Relaxed structures: I41md TaP(001) on Fm-3m Ir(111)

3 cells of TaP(001) on 5 of Ir(111), with [1-10] along [1-21]; the film is strained by +0.0% and −3.7% in the plane and +2.0% along its normal. The learned potential PET-MAD placed the film on the substrate, for up to three pairs of terminations. DFT then relaxed up to 6 Å on each side of the interface, with the rest of the substrate held and the rest of the film rigid, and the same atoms of each slab alone.

The interface (30 Ir, 15 P and 15 Ta atoms), relaxed in r2SCAN+rVV10:
60
Lattice="0 4.694 0 -6.7751 -2.347 0 0 0 40.32" pbc="T T F"
Ir -5.416 -1.566 7.258
Ir -6.771 0.781 7.258
Ir -4.061 0.781 7.258
Ir -1.351 0.781 7.258
Ir -2.706 3.128 7.258
Ir -6.772 -0.784 9.423
Ir -4.062 -0.784 9.423
Ir -5.417 1.563 9.423
Ir -2.707 1.563 9.423
Ir -1.352 3.91 9.423
Ir -5.42 0 11.624
Ir -2.71 0 11.624
Ir 0 0 11.624
Ir -4.065 2.347 11.624
Ir -1.355 2.347 11.624
Ir -5.421 -1.56 13.846
Ir -4.061 0.786 13.85
Ir -1.35 0.792 13.834
Ir -2.7 3.133 13.844
Ir -0.001 3.139 13.834
Ir -4.064 -0.797 16.032
Ir -5.429 1.567 16.04
Ir -0.002 1.576 16.05
Ir -2.715 1.574 16.061
Ir -1.365 3.922 16.05
Ir -5.397 -0.025 18.274
Ir -2.712 -0.023 18.288
Ir -0.053 -0.001 18.269
Ir -4.082 2.313 18.301
Ir -1.294 2.348 18.299
Ta -3.986 -1.121 20.53
Ta -6.226 1.143 20.52
Ta -1.72 1.118 20.53
P -6.24 -1.198 21.559
P -3.973 1.208 21.564
P -1.721 3.475 21.552
Ta -2.846 -0.01 23.474
Ta -5.104 2.342 23.479
Ta -0.593 2.329 23.479
P -5.106 -0.007 24.46
P -0.59 -0.016 24.462
P -2.847 2.337 24.464
Ta -6.235 -1.184 26.373
Ta -3.977 1.163 26.373
Ta -1.719 3.51 26.373
P -3.977 -1.184 27.356
P -6.235 1.163 27.356
P -1.718 1.163 27.356
Ta -5.106 -0.011 29.244
Ta -0.59 -0.011 29.244
Ta -2.848 2.336 29.244
P -2.847 -0.011 30.241
P -5.106 2.336 30.241
P -0.589 2.336 30.241
Ta -3.976 -1.184 32.179
Ta -6.235 1.163 32.179
Ta -1.718 1.163 32.179
P -6.237 -1.183 33.145
P -3.979 1.164 33.145
P -1.721 3.511 33.145

The strained slab of I41md TaP(001) alone (15 P and 15 Ta atoms), relaxed in r2SCAN+rVV10:
30
Lattice="0 4.694 0 -6.7751 -2.347 0 0 0 25.6" pbc="T T F"
Ta -3.989 -1.139 6.522
Ta -6.247 1.208 6.522
Ta -1.73 1.208 6.522
P -6.247 -1.139 7.397
P -3.989 1.208 7.397
P -1.73 3.555 7.397
Ta -2.86 0.034 9.307
Ta -5.118 2.381 9.307
Ta -0.601 2.381 9.307
P -5.118 0.034 10.3
P -0.601 0.034 10.3
P -2.86 2.381 10.3
Ta -6.247 -1.139 12.197
Ta -3.989 1.208 12.197
Ta -1.73 3.555 12.197
P -3.989 -1.139 13.18
P -6.247 1.208 13.18
P -1.73 1.208 13.18
Ta -5.118 0.033 15.068
Ta -0.601 0.033 15.068
Ta -2.86 2.38 15.068
P -2.859 0.033 16.065
P -5.117 2.38 16.065
P -0.601 2.38 16.065
Ta -3.988 -1.139 18.003
Ta -6.247 1.208 18.003
Ta -1.73 1.208 18.003
P -6.249 -1.139 18.97
P -3.991 1.208 18.97
P -1.732 3.555 18.97
